Relaxed structures from a DFT study of an O vacancy near the interface of SiO2 on 4H-SiC(11-20)

They can include metastable forms and reference structures, such as a clean host or a free molecule. Learned potentials proposed many of the starting structures, and made any amorphous part.

A periodic cell (C160H8O113Si212, charge +2), relaxed in HSE06:
493
Lattice="10.6618 10.0772 0 -10.6618 10.0772 0 0.455 0.5969 26.1351" pbc="T T T"
C -2.551 12.189 0.539
C 8.114 12.187 0.538
C -4.245 9.518 0.619
C 6.422 9.511 0.611
Si -7.855 10.219 0.635
Si 2.804 10.215 0.632
C -7.827 12.145 0.598
C 2.835 12.138 0.588
Si 4.576 5.176 0.747
C -6.105 7.067 0.669
C 4.556 7.063 0.675
Si -4.314 7.616 0.675
Si 6.35 7.612 0.676
Si -2.542 10.282 0.731
Si 8.124 10.282 0.728
Si 4.579 15.255 0.735
Si 1.032 2.631 0.799
C 0.941 4.524 0.799
C -4.318 4.588 0.834
Si -0.735 5.342 0.809
C -0.616 7.213 0.756
C -9.577 9.507 0.762
C 1.082 9.504 0.759
Si 1.032 12.704 0.78
Si -4.326 12.794 0.788
Si 6.339 12.797 0.783
C 0.943 14.599 0.789
C -4.321 14.663 0.84
Si -0.731 15.419 0.809
C -0.605 17.289 0.759
Si 1.166 7.661 0.92
Si 1.184 17.739 0.906
Si 0.133 0.164 2.237
Si -1.635 2.723 2.155
C -3.389 7.103 2.232
C 7.276 7.1 2.229
C -6.984 9.608 2.203
C 3.679 9.607 2.199
C -1.644 9.653 2.239
C 9.02 9.651 2.236
Si -5.21 10.217 2.172
Si 0.13 10.242 2.234
Si 5.453 10.219 2.165
Si -6.958 12.735 2.201
Si 3.704 12.735 2.193
Si -1.635 12.8 2.152
C 3.69 14.619 2.248
C 0.124 2.048 2.28
C 3.688 4.542 2.256
C -1.631 4.614 2.284
Si -3.408 5.219 2.325
Si 1.916 5.154 2.308
Si -6.937 7.704 2.261
Si 3.722 7.705 2.268
Si -1.616 7.766 2.25
C -5.195 12.105 2.268
C 0.125 12.125 2.267
C 5.468 12.105 2.263
C -1.629 14.69 2.284
Si 1.918 15.23 2.301
Si -3.405 15.294 2.329
Si -1.61 17.842 2.251
C 1.988 7.024 2.39
C 1.991 17.1 2.384
C -4.302 9.611 3.73
C 6.36 9.61 3.726
C -7.865 12.129 3.747
C 2.798 12.13 3.742
C -2.524 12.16 3.727
C 8.136 12.159 3.727
Si 1.016 2.674 3.809
C -4.31 4.566 3.822
C 1.02 4.555 3.831
Si -0.747 5.208 3.82
Si 4.583 5.193 3.795
C -6.045 7.092 3.782
C -0.743 7.11 3.792
C 4.618 7.093 3.784
Si -4.28 7.727 3.774
Si 1.038 7.715 3.838
Si 6.384 7.727 3.773
C -9.631 9.602 3.772
C 1.031 9.604 3.77
Si -7.858 10.237 3.756
Si 2.803 10.239 3.754
Si -2.532 10.268 3.768
Si 8.13 10.267 3.766
Si -4.306 12.753 3.792
Si 1.017 12.751 3.801
Si 6.355 12.753 3.79
C -4.309 14.643 3.825
C 1.021 14.632 3.826
Si -0.745 15.285 3.819
Si 4.582 15.27 3.79
C -0.741 17.186 3.793
Si 1.041 17.79 3.834
Si 0.135 0.164 5.314
C 0.129 2.054 5.333
Si -1.643 2.689 5.298
C -1.641 4.576 5.338
C 3.69 4.569 5.324
Si -3.416 5.204 5.342
Si 1.917 5.199 5.348
C -3.404 7.1 5.315
C 7.258 7.101 5.314
Si -6.959 7.719 5.313
Si -1.636 7.73 5.323
Si 3.703 7.72 5.315
C -6.97 9.608 5.295
C -1.646 9.621 5.304
C 3.692 9.609 5.294
C 9.016 9.621 5.303
Si -5.196 10.24 5.288
Si 0.135 10.242 5.312
Si 5.466 10.241 5.286
C -5.196 12.133 5.319
C 0.131 12.132 5.329
C 5.465 12.132 5.318
Si -6.974 12.756 5.297
Si -1.641 12.767 5.297
Si 3.688 12.756 5.295
C 3.69 14.646 5.321
C -1.64 14.654 5.338
Si -3.414 15.282 5.344
Si 1.918 15.276 5.345
Si -1.634 17.808 5.323
C 1.927 7.095 5.356
C 1.926 17.171 5.355
C -6.073 7.098 6.844
C 4.589 7.098 6.845
Si -4.301 7.725 6.845
Si 6.362 7.726 6.845
C -4.309 9.614 6.832
C 6.353 9.614 6.832
Si -7.863 10.242 6.836
Si -2.534 10.248 6.841
Si 2.799 10.243 6.836
Si 8.128 10.248 6.841
C -7.866 12.136 6.834
C -2.534 12.142 6.838
C 2.796 12.136 6.833
C 8.126 12.141 6.839
Si 1.019 2.684 6.866
C -4.308 4.573 6.869
C 1.024 4.572 6.876
Si -0.749 5.208 6.865
Si 4.582 5.204 6.857
C -0.744 7.104 6.856
Si 1.031 7.726 6.872
C -9.64 9.613 6.852
C 1.023 9.614 6.851
Si -4.311 12.762 6.856
Si 1.02 12.761 6.863
Si 6.35 12.762 6.855
C 1.025 14.649 6.875
C -4.306 14.651 6.871
Si -0.748 15.285 6.865
Si 4.581 15.281 6.856
C -0.744 17.181 6.858
Si 1.032 17.802 6.872
C 0.125 2.064 8.405
Si -1.649 2.69 8.383
C -1.641 4.577 8.392
C 3.691 4.574 8.39
Si -3.415 5.208 8.395
Si 1.917 5.207 8.403
C -3.409 7.103 8.38
C 1.922 7.103 8.4
C 7.253 7.104 8.381
Si -6.965 7.724 8.374
Si -1.636 7.73 8.385
Si 3.696 7.725 8.374
C -6.976 9.612 8.374
C -1.647 9.619 8.379
C 3.685 9.613 8.377
C 9.014 9.618 8.38
Si -5.202 10.245 8.373
Si 0.129 10.25 8.387
Si 5.46 10.246 8.373
C -5.203 12.14 8.391
C 0.127 12.142 8.404
C 5.458 12.139 8.393
Si -6.98 12.762 8.372
Si -1.648 12.767 8.382
Si 3.682 12.762 8.372
C -1.639 14.655 8.394
C 3.69 14.65 8.39
Si -3.413 15.286 8.396
Si 1.917 15.284 8.404
C 1.922 17.179 8.402
Si -1.635 17.807 8.387
Si 0.128 20.326 8.388
Si 1.012 2.691 9.944
C -4.303 4.577 9.933
C 1.027 4.578 9.941
Si -0.746 5.211 9.917
Si 4.585 5.206 9.92
C -6.07 7.098 9.897
C -0.739 7.105 9.918
C 4.593 7.099 9.899
Si -4.296 7.729 9.909
Si 1.031 7.732 9.925
Si 6.366 7.73 9.908
C -9.65 9.623 9.93
C -4.316 9.619 9.913
C 1.012 9.624 9.929
C 6.345 9.619 9.917
Si -7.872 10.244 9.909
Si -2.54 10.25 9.91
Si 2.789 10.245 9.912
Si 8.121 10.25 9.912
C -7.877 12.136 9.899
C -2.543 12.145 9.92
C 2.786 12.137 9.901
C 8.117 12.144 9.922
Si -4.318 12.766 9.93
Si 1.013 12.769 9.945
Si 6.343 12.767 9.932
C -4.302 14.655 9.935
C 1.029 14.656 9.944
Si -0.744 15.288 9.919
Si 4.584 15.283 9.922
C -0.738 17.183 9.922
Si 1.033 17.809 9.929
C -3.382 7.108 11.438
C 7.282 7.108 11.44
Si -6.958 7.717 11.42
Si -1.614 7.74 11.448
Si 3.7 7.718 11.418
C -6.984 9.607 11.446
C -1.656 9.627 11.447
Si -5.221 10.255 11.444
Si 5.438 10.259 11.446
Si -6.996 12.76 11.423
Si 3.665 12.762 11.427
C 0.107 2.084 11.506
Si -1.662 2.695 11.455
C -1.631 4.582 11.45
C 3.694 4.566 11.453
Si -3.407 5.212 11.458
Si 1.927 5.213 11.467
C 1.928 7.107 11.454
C 3.675 9.607 11.455
C 9.005 9.626 11.451
Si 0.117 10.264 11.465
Si 10.781 10.263 11.466
C -5.22 12.148 11.472
C 5.441 12.148 11.478
C 0.108 12.163 11.507
Si -1.661 12.772 11.454
C 3.693 14.643 11.459
C -1.629 14.661 11.453
Si -3.405 15.287 11.46
Si 1.928 15.292 11.473
C 1.929 17.185 11.46
Si -1.611 17.818 11.453
C -6.012 7.042 12.892
C 4.649 7.041 12.893
Si -4.279 7.747 12.943
Si 6.376 7.751 12.931
C -7.931 12.117 12.903
C 2.729 12.118 12.908
Si 1.013 2.728 13.048
C -4.287 4.578 13.015
C 1.076 4.625 13.039
Si -0.716 5.236 12.956
Si 4.593 5.162 12.988
C -0.711 7.119 12.994
Si 1.065 7.75 12.992
C -4.358 9.637 12.978
C 0.994 9.627 13.005
C 6.299 9.638 12.986
Si -7.895 10.239 12.973
Si -2.581 10.233 12.972
Si 2.758 10.24 12.983
Si 8.081 10.237 12.975
C -2.582 12.131 12.987
C 8.079 12.131 12.992
Si -4.337 12.766 13.022
Si 6.326 12.774 13.028
C -4.288 14.653 13.019
C 1.077 14.707 13.05
Si 4.595 15.244 12.995
Si -0.714 15.314 12.96
C -0.707 17.196 13.004
Si 1.076 17.831 13.005
C 0.998 19.705 13.004
Si 1.012 12.808 13.052
Si -1.686 2.74 14.432
Si -6.802 7.696 14.383
Si 3.844 7.691 14.374
Si -7.096 12.678 14.419
Si 3.56 12.685 14.425
Si -1.691 12.814 14.43
C -1.63 4.62 14.468
Si -3.381 5.312 14.486
C -3.405 7.171 14.495
C 2.069 7.212 14.513
C 7.261 7.173 14.489
Si -1.646 7.713 14.51
C -6.944 9.539 14.469
C 3.707 9.53 14.49
C -1.68 9.568 14.457
C 8.985 9.569 14.46
Si 0.026 10.23 14.498
Si 10.697 10.229 14.499
C -1.634 14.699 14.472
Si -3.385 15.383 14.489
C 2.076 17.302 14.532
Si -1.638 17.794 14.511
C 0.06 2.05 14.58
C 3.719 4.509 14.568
Si 1.985 5.328 14.574
Si -5.215 10.233 14.563
Si 5.431 10.245 14.56
C -5.306 12.132 14.552
C 0.055 12.13 14.584
C 5.35 12.135 14.56
C 3.717 14.586 14.583
Si 1.989 15.421 14.589
H -2.178 9.942 15.358
H 8.494 9.957 15.359
H -7.777 12.183 15.631
H 2.875 12.17 15.627
O -5.912 7.283 15.726
O 4.746 7.285 15.733
O 0.96 5.08 15.812
O -0.963 6.94 15.839
O -7.609 9.519 15.772
O -4.466 9.48 15.823
O 3.049 9.464 15.805
O 6.188 9.488 15.835
O -5.158 12.804 15.834
O 0.952 15.174 15.823
O -4.235 5.021 15.851
Si -0.648 5.333 15.888
Si 6.266 7.853 15.888
Si 1.759 8.409 15.92
O 0.553 9.479 15.857
O 5.468 12.782 15.859
O -4.247 15.142 15.87
Si -0.653 15.407 15.893
O -1.011 17.012 15.872
Si 1.796 18.521 15.943
O 0.549 19.549 15.858
O 0.349 2.459 15.962
Si -4.377 7.836 15.958
O -2.205 12.435 15.962
O 8.469 12.431 15.967
O 0.337 12.546 15.966
Si -5.682 14.374 15.955
Si 4.985 14.373 15.969
Si -0.952 2.842 16.917
Si -0.97 12.913 16.919
O -1.047 4.455 17.205
O -1.074 14.535 17.21
O 1.603 7.583 17.313
O 4.317 4.607 17.389
O -3.757 7.505 17.43
O 4.359 14.693 17.419
O 1.705 17.766 17.364
O 6.87 7.594 17.456
O -0.92 2.114 18.326
O -0.939 12.187 18.328
Si 7.689 7.707 18.771
Si 1.491 7.671 18.892
Si -3.503 8.122 18.91
Si -6.202 14.312 18.937
Si 1.897 17.88 18.947
O -1.558 18.432 18.861
O -2.062 8.868 18.963
Si 4.586 14.34 18.96
O -7.179 7.948 19.205
O -4.743 9.123 19.189
O -6.69 12.823 19.215
O 4.169 12.799 19.211
O 3.08 7.948 19.313
O 0.557 8.887 19.363
O -4.652 14.448 19.361
O 6.132 14.456 19.366
O 0.915 19.073 19.492
O 3.603 10.439 19.598
O -6.978 10.372 19.67
O 3.582 5.237 19.835
O 1.226 6.362 19.797
O 1.461 16.573 19.802
Si -6.184 9.016 19.893
Si 9.271 12.113 19.854
Si -1.352 12.237 19.879
O 3.682 15.228 19.928
Si -0.897 9.236 20.021
Si -0.587 19.183 20.026
O -3.463 7.077 20.134
O 7.028 7.32 20.136
O 7.736 12.525 20.07
O -2.897 12.633 20.069
Si 3.726 9.029 20.197
O 9.466 10.559 20.215
Si -7.35 11.792 20.245
Si 3.344 11.928 20.237
O 1.779 12.237 20.244
O 1.718 1.937 20.301
O -1.011 10.778 20.433
Si -3.809 13.837 20.601
Si 6.897 13.785 20.627
O -0.504 13.3 20.74
O -0.545 2.974 20.841
Si 2.324 5.615 20.757
Si 2.463 15.787 20.813
O -2.942 15.099 21.14
O -2.887 4.863 21.311
Si 0.972 13.13 21.342
Si 0.963 2.872 21.376
O 1.619 4.352 21.424
O -0.946 8.462 21.418
O -0.807 18.471 21.437
O -6.007 8.653 21.45
O 4.465 8.657 21.506
O 1.645 14.58 21.485
Si -3.465 6.346 21.579
Si -3.54 16.511 21.575
O 5.841 13.312 21.734
O 3.805 11.807 21.763
O -6.862 11.945 21.766
O -4.76 13.398 21.799
O 2.931 6.584 21.94
O 3.061 16.708 21.995
O 5.597 6.389 22.094
O -4.979 6.344 22.16
Si -6.212 7.365 22.406
Si 4.301 7.272 22.45
O -2.531 7.003 22.716
Si -5.604 12.341 22.68
Si 5.058 12.285 22.678
O -2.594 17.177 22.661
O 1.034 12.394 22.785
Si -1.627 18.469 22.836
O 1.052 2.231 22.858
Si -1.682 8.364 22.852
O 5.95 10.998 22.994
O -4.724 11.05 22.996
O 8.062 9.635 23.101
O -2.685 9.577 23.163
O 4.329 7.805 23.938
O -6.242 7.868 23.93
O -0.526 8.283 23.982
Si -3.454 10.756 23.957
Si 7.241 10.752 23.951
O -2.553 12.106 23.956
O 8.1 12.119 23.956
O -6.106 13.023 24.035
O 4.536 12.972 24.019
O -0.531 18.329 24.004
O -0.593 3.755 24.06
O -0.603 13.844 24.061
Si 0.877 3.112 24.209
Si 0.875 13.21 24.184
O 2.238 4.006 24.361
O 2.245 14.084 24.354
O -3.045 14.644 24.447
O -3.047 4.56 24.456
Si -1.99 3.314 24.783
Si -1.995 13.382 24.782
Si 3.657 13.728 25.139
Si 3.651 3.66 25.152
Si -6.695 8.337 25.4
Si 3.943 8.321 25.433
Si -0.36 8.971 25.432
O 6.501 10.447 25.383
O -4.175 10.485 25.404
Si -0.356 19.045 25.444
Si -2.881 5.784 25.536
O -3.199 7.403 25.485
O 7.447 7.395 25.474
O -6.785 9.974 25.495
O 3.872 9.956 25.488
O -1.513 10.105 25.543
O 9.144 10.098 25.533
O 4.339 15.15 25.545
Si -2.883 15.854 25.547
O 4.323 5.092 25.553
O 0.968 9.942 25.552
O 0.775 12.52 25.643
O 0.961 20.026 25.558
O 0.769 2.444 25.674
O -1.271 5.625 25.705
O 2.457 7.723 25.734
H -4.639 12.969 25.749
H 6.026 12.957 25.747
O -1.275 15.709 25.709
O 2.476 17.814 25.717
H 1.921 5.518 26.064
H 1.923 15.598 26.055

A periodic cell (C160H8O113Si212, charge +1, net moment 1 μB), relaxed in HSE06:
493
Lattice="10.6618 10.0772 0 -10.6618 10.0772 0 0.455 0.5969 26.1351" pbc="T T T"
C -2.551 12.188 0.54
C 8.113 12.192 0.543
C -4.247 9.519 0.621
C 6.422 9.515 0.614
Si -7.858 10.221 0.633
Si 2.803 10.219 0.631
C -7.826 12.147 0.595
C 2.832 12.143 0.587
Si 4.577 5.18 0.746
C -6.109 7.069 0.67
C 4.555 7.068 0.677
Si -4.317 7.618 0.676
Si 6.35 7.615 0.678
Si -2.544 10.283 0.732
Si 8.124 10.285 0.731
Si 4.575 15.259 0.736
Si 1.032 2.632 0.79
C 0.94 4.526 0.797
C -4.322 4.592 0.835
Si -0.736 5.345 0.81
C -0.615 7.215 0.758
C -9.581 9.508 0.762
C 1.08 9.507 0.758
Si 1.028 12.707 0.777
Si -4.326 12.797 0.787
Si 6.338 12.8 0.783
C 0.94 14.601 0.79
C -4.321 14.666 0.838
Si -0.734 15.423 0.806
C -0.61 17.292 0.76
Si 1.167 7.664 0.918
Si 1.177 17.742 0.907
Si 0.13 0.166 2.236
Si -1.636 2.725 2.154
C -3.39 7.104 2.232
C 7.274 7.103 2.233
Si -1.617 7.767 2.25
C -6.986 9.611 2.204
C 3.677 9.61 2.2
C -1.645 9.654 2.24
C 9.018 9.654 2.24
Si -5.212 10.22 2.172
Si 0.128 10.244 2.233
Si 5.452 10.221 2.165
Si -6.959 12.738 2.198
Si 3.702 12.738 2.192
Si -1.637 12.801 2.151
C 3.687 14.621 2.249
C 0.124 2.05 2.275
C 3.688 4.545 2.257
C -1.632 4.616 2.286
Si -3.409 5.221 2.325
Si 1.915 5.156 2.306
Si -6.94 7.707 2.261
Si 3.721 7.708 2.268
C -5.196 12.108 2.269
C 0.124 12.127 2.266
C 5.465 12.108 2.264
C -1.631 14.692 2.283
Si 1.915 15.233 2.3
Si -3.407 15.296 2.327
Si -1.612 17.844 2.25
C 1.987 7.027 2.39
C 1.988 17.103 2.385
C -4.304 9.613 3.731
C 6.358 9.613 3.727
C -7.866 12.132 3.746
C 2.796 12.132 3.742
C -2.526 12.162 3.727
C 8.135 12.162 3.728
Si 1.015 2.676 3.806
C -4.312 4.568 3.822
C 1.019 4.557 3.83
Si -0.748 5.21 3.82
Si 4.582 5.195 3.795
C -6.047 7.095 3.782
C -0.744 7.111 3.793
C 4.616 7.095 3.785
Si -4.281 7.729 3.774
Si 1.037 7.716 3.837
Si 6.382 7.729 3.775
C -9.632 9.605 3.772
C 1.03 9.605 3.769
Si -7.86 10.24 3.756
Si 2.802 10.241 3.753
Si -2.534 10.269 3.768
Si 8.129 10.269 3.767
Si -4.308 12.755 3.792
Si 1.015 12.753 3.8
Si 6.353 12.755 3.789
C -4.31 14.645 3.825
C 1.019 14.634 3.826
Si -0.747 15.287 3.818
Si 4.58 15.272 3.79
C -0.743 17.188 3.794
Si 1.039 17.792 3.834
Si 0.134 0.166 5.314
C 0.128 2.055 5.332
Si -1.644 2.691 5.298
C -1.642 4.578 5.338
C 3.689 4.571 5.325
Si -3.418 5.206 5.342
Si 1.916 5.201 5.347
C -3.406 7.102 5.315
C 7.257 7.102 5.317
Si -6.961 7.721 5.313
Si -1.637 7.732 5.323
Si 3.702 7.721 5.316
C -6.972 9.61 5.296
C -1.647 9.623 5.304
C 3.69 9.61 5.294
C 9.014 9.623 5.304
Si -5.198 10.242 5.289
Si 0.133 10.243 5.312
Si 5.464 10.242 5.287
C -5.198 12.134 5.32
C 0.129 12.133 5.328
C 5.463 12.134 5.317
Si -6.976 12.758 5.297
Si -1.644 12.768 5.297
Si 3.686 12.758 5.294
C 3.688 14.647 5.321
C -1.642 14.655 5.338
Si -3.416 15.283 5.345
Si 1.915 15.278 5.345
Si -1.636 17.809 5.324
C 1.926 7.096 5.356
C 1.925 17.173 5.355
C -6.075 7.099 6.844
C 4.588 7.1 6.846
Si -4.302 7.727 6.845
Si 6.361 7.727 6.847
C -4.31 9.615 6.832
C 6.352 9.615 6.831
Si -7.864 10.244 6.837
Si -2.535 10.25 6.842
Si 2.798 10.244 6.837
Si 8.127 10.249 6.842
C -7.867 12.138 6.834
C -2.536 12.143 6.838
C 2.795 12.138 6.832
C 8.125 12.143 6.839
Si 1.018 2.685 6.866
C -4.309 4.574 6.868
C 1.023 4.573 6.876
Si -0.75 5.209 6.865
Si 4.581 5.205 6.858
C -0.745 7.105 6.856
Si 1.03 7.727 6.873
C -9.641 9.615 6.852
C 1.021 9.615 6.851
Si -4.312 12.763 6.857
Si 1.018 12.762 6.863
Si 6.349 12.763 6.855
C -4.308 14.652 6.871
C 1.023 14.651 6.874
Si -0.75 15.287 6.866
Si 4.58 15.282 6.856
C -0.746 17.183 6.859
Si 1.03 17.804 6.873
C 0.124 2.065 8.405
Si -1.65 2.691 8.384
C -1.642 4.578 8.392
C 3.69 4.575 8.391
Si -3.416 5.209 8.395
Si 1.916 5.207 8.405
C -3.41 7.104 8.38
C 1.921 7.103 8.401
C 7.252 7.104 8.384
Si -6.967 7.725 8.375
Si -1.637 7.731 8.386
Si 3.696 7.725 8.376
C -6.978 9.614 8.375
C -1.648 9.62 8.379
C 3.684 9.614 8.375
C 9.013 9.619 8.38
Si -5.203 10.247 8.374
Si 5.459 10.246 8.374
Si 10.789 10.25 8.39
Si 0.127 10.25 8.388
C -5.205 12.141 8.393
C 0.125 12.143 8.403
C 5.457 12.14 8.391
Si -6.982 12.763 8.374
Si -1.65 12.768 8.383
Si 3.68 12.763 8.371
C -1.641 14.656 8.394
C 3.689 14.651 8.389
Si -3.415 15.287 8.399
Si 1.915 15.285 8.404
C 1.92 17.181 8.402
Si -1.637 17.808 8.39
Si 1.011 2.691 9.947
C -4.304 4.578 9.93
C 1.027 4.578 9.941
Si -0.746 5.211 9.918
Si 4.584 5.206 9.924
C -6.071 7.1 9.897
C -0.739 7.106 9.918
C 4.592 7.1 9.9
Si -4.297 7.73 9.91
Si 1.031 7.732 9.928
Si 6.365 7.73 9.915
C -9.651 9.624 9.93
C -4.318 9.62 9.913
C 1.011 9.624 9.928
C 6.344 9.62 9.914
Si -7.874 10.245 9.912
Si 2.788 10.245 9.912
Si 8.12 10.25 9.914
Si -2.542 10.25 9.912
C -7.877 12.137 9.9
C -2.545 12.145 9.92
C 2.784 12.137 9.898
C 8.116 12.144 9.921
Si -4.32 12.767 9.934
Si 1.011 12.769 9.944
Si 6.342 12.767 9.932
C -4.303 14.656 9.936
C 1.027 14.656 9.942
Si -0.747 15.289 9.922
Si 4.583 15.284 9.921
C -0.74 17.184 9.923
Si 1.03 17.81 9.931
C -1.631 4.582 11.449
C -3.383 7.109 11.437
C 7.279 7.11 11.447
Si -6.96 7.717 11.421
Si 3.703 7.717 11.424
C -6.987 9.607 11.448
C -1.658 9.626 11.446
Si -5.223 10.256 11.446
Si 5.438 10.257 11.446
Si -6.997 12.761 11.427
Si 3.665 12.762 11.425
C 0.106 2.084 11.507
Si -1.663 2.695 11.456
C 3.694 4.566 11.456
Si -3.407 5.212 11.456
Si 1.928 5.213 11.471
C 1.929 7.107 11.455
Si -1.614 7.74 11.45
C 3.674 9.607 11.451
C 9.003 9.626 11.451
Si 0.115 10.263 11.464
Si 10.778 10.262 11.469
C -5.221 12.149 11.475
C 5.44 12.148 11.473
C 0.106 12.162 11.503
Si -1.663 12.773 11.455
C 3.692 14.643 11.455
C -1.631 14.661 11.454
Si -3.407 15.29 11.465
Si 1.926 15.292 11.473
C 1.927 17.186 11.459
Si -1.614 17.817 11.458
C -6.014 7.042 12.889
C 4.648 7.042 12.896
Si -4.281 7.747 12.943
C -7.933 12.116 12.905
C 2.728 12.118 12.902
C -4.287 4.578 13.008
C 1.077 4.626 13.041
Si -0.714 5.236 12.957
Si 4.594 5.165 12.995
C -0.71 7.118 12.994
Si 1.068 7.749 12.997
Si 6.379 7.749 12.953
C -4.361 9.636 12.978
C 0.993 9.624 13
C 6.298 9.639 12.98
Si -7.9 10.237 12.979
Si -2.583 10.233 12.974
Si 2.757 10.239 12.979
Si 8.079 10.234 12.979
C -2.583 12.13 12.987
C 8.078 12.13 12.988
Si -4.337 12.77 13.028
Si 1.012 12.807 13.048
Si 6.325 12.773 13.025
C -4.287 14.655 13.022
C 1.076 14.705 13.045
Si 4.595 15.244 12.992
Si -0.717 15.314 12.965
C -0.712 17.197 13.005
Si 1.07 17.829 13.007
C 0.995 19.704 13.004
Si 1.012 2.727 13.054
Si -1.689 2.738 14.431
Si -6.807 7.692 14.382
Si 3.854 7.694 14.386
Si -7.097 12.677 14.422
Si 3.561 12.685 14.419
Si -1.689 12.815 14.429
C -1.628 4.618 14.464
Si -3.377 5.311 14.479
C -3.405 7.17 14.493
C 2.072 7.213 14.519
C 7.252 7.18 14.514
Si -1.646 7.709 14.512
C -6.949 9.534 14.474
C 3.703 9.534 14.48
C -1.681 9.564 14.455
C 8.983 9.568 14.462
Si 0.025 10.226 14.493
Si 10.693 10.225 14.504
C 5.347 12.135 14.55
C -1.634 14.697 14.474
Si -3.386 15.393 14.499
C 2.073 17.297 14.528
Si -1.647 17.79 14.523
C 0.056 2.047 14.585
C 3.719 4.506 14.573
Si 1.987 5.331 14.582
Si -5.22 10.23 14.565
Si 5.43 10.243 14.557
C -5.309 12.128 14.555
C 0.058 12.123 14.573
C 3.719 14.586 14.575
Si 1.988 15.417 14.586
H -2.175 9.941 15.357
H 8.489 9.948 15.364
H -7.785 12.175 15.627
H 2.872 12.173 15.62
O -5.912 7.274 15.719
O 4.746 7.295 15.735
O -4.228 5.016 15.841
O 0.958 5.076 15.814
O -0.966 6.933 15.839
O -7.606 9.499 15.781
O -4.469 9.474 15.821
O 3.043 9.482 15.793
O 6.18 9.507 15.82
O -5.179 12.787 15.845
O 5.465 12.781 15.85
O 0.958 15.157 15.817
Si -0.65 5.324 15.892
Si 1.766 8.415 15.925
O 0.548 9.473 15.851
O -4.243 15.112 15.867
Si -0.648 15.399 15.902
O -0.988 17.005 15.86
O 0.555 19.547 15.855
O 0.333 2.452 15.97
Si -4.381 7.83 15.958
Si 6.273 7.868 15.972
O -2.195 12.419 15.958
O 8.453 12.433 15.957
O 0.349 12.523 15.956
Si -5.682 14.367 15.965
Si 4.99 14.372 15.959
Si 1.789 18.504 15.952
Si -0.976 2.828 16.924
Si -0.955 12.891 16.914
O -1.056 4.445 17.203
O -1.049 14.504 17.206
O 1.626 7.61 17.329
O 4.321 4.603 17.396
O -3.771 7.499 17.432
O 4.377 14.709 17.405
O 1.685 17.729 17.357
O 6.81 7.646 17.497
O -0.969 2.096 18.327
O -0.919 12.147 18.315
Si -2.817 17.393 18.723
Si 1.509 7.736 18.909
Si -3.529 8.114 18.917
Si 1.855 17.849 18.949
O -1.664 18.54 18.878
O -2.092 8.863 18.974
Si -6.182 14.343 18.952
Si 4.614 14.377 18.95
O -7.224 7.982 19.181
O -4.772 9.107 19.197
O -6.664 12.853 19.247
O 3.998 12.92 19.238
O 3.081 8.063 19.325
O 0.524 8.924 19.337
O 6.175 14.339 19.312
O -4.638 14.479 19.378
O 0.868 19.008 19.501
O 3.949 10.478 19.584
O -6.969 10.398 19.687
O 3.591 5.284 19.822
O 1.253 6.428 19.817
O 1.499 16.501 19.791
Si -6.22 9.015 19.891
Si 9.299 12.1 19.881
Si -1.329 12.245 19.866
O 3.862 15.403 19.909
Si -0.919 9.246 20.019
Si -0.661 19.158 20.002
O -3.492 7.058 20.132
O -2.856 12.687 20.055
O 7.022 7.354 20.166
Si 3.924 9.044 20.154
Si 3.383 11.876 20.241
O 7.758 12.469 20.151
O 1.73 1.981 20.287
O 9.604 10.599 20.312
Si -7.342 11.818 20.257
O 1.781 11.952 20.282
O -1.061 10.78 20.448
Si 6.91 13.746 20.628
Si -3.781 13.873 20.61
O -0.409 13.274 20.697
O -0.526 3.055 20.791
Si 2.346 5.659 20.762
Si 2.547 15.746 20.774
O -2.924 15.106 21.192
O -2.904 4.853 21.302
Si 1.053 13.008 21.298
O 1.871 14.394 21.326
Si 0.967 2.919 21.351
O 1.64 4.391 21.422
O -0.949 8.464 21.415
O -6.055 8.622 21.445
O -0.832 18.448 21.436
O 4.547 8.64 21.51
Si -3.536 16.55 21.542
Si -3.477 6.334 21.58
O 5.824 13.323 21.729
O 3.807 11.807 21.783
O -6.873 11.957 21.788
O -4.739 13.37 21.784
O 2.952 6.609 21.952
O 3.047 16.646 22.024
O 5.609 6.35 22.13
O -4.98 6.342 22.187
Si -6.236 7.34 22.41
Si 4.341 7.266 22.453
O -2.528 6.992 22.707
Si -5.596 12.346 22.676
Si 5.061 12.293 22.684
O -2.621 17.173 22.705
O 1.038 2.268 22.834
Si -1.685 8.357 22.846
O 1.047 12.377 22.791
Si -1.641 18.454 22.826
O -4.736 11.041 23.004
O 5.957 11.013 23.007
O 8.068 9.638 23.118
O -2.694 9.564 23.17
O 4.341 7.818 23.941
O -6.26 7.862 23.93
O -0.532 8.278 23.983
Si -3.462 10.748 23.956
Si 7.25 10.753 23.953
O -2.557 12.095 23.961
O 8.108 12.123 23.964
O -6.088 13.035 24.036
O 4.539 12.985 24.026
O -0.54 18.327 24.005
O -0.592 3.774 24.072
O -0.607 13.834 24.054
Si 0.878 3.123 24.197
Si 0.874 13.206 24.175
O 2.238 14.091 24.349
O 2.243 4.01 24.36
O -3.049 4.562 24.46
O -3.049 14.633 24.456
Si -1.988 3.319 24.785
Si -1.998 13.376 24.777
Si 3.657 3.664 25.146
Si 3.65 13.736 25.135
Si -6.702 8.336 25.399
Si 3.947 8.325 25.427
Si -0.361 8.97 25.43
O -4.18 10.481 25.408
O 6.504 10.458 25.389
Si -0.36 19.045 25.435
Si -2.885 5.787 25.537
O -3.205 7.406 25.485
O 7.449 7.397 25.485
O -6.789 9.973 25.496
O 3.873 9.961 25.492
O -1.514 10.102 25.547
O 9.149 10.105 25.542
O 4.331 15.157 25.548
Si -2.884 15.856 25.538
O 4.321 5.097 25.558
O 0.966 9.943 25.552
O 0.775 12.523 25.64
O 0.963 20.023 25.557
O 0.774 2.446 25.662
O -1.277 5.634 25.709
O 2.46 7.727 25.735
H 6.025 12.96 25.748
O -1.275 15.708 25.705
O 2.471 17.812 25.723
H -4.641 12.965 25.753
H 1.919 5.521 26.062
H 1.919 15.601 26.055
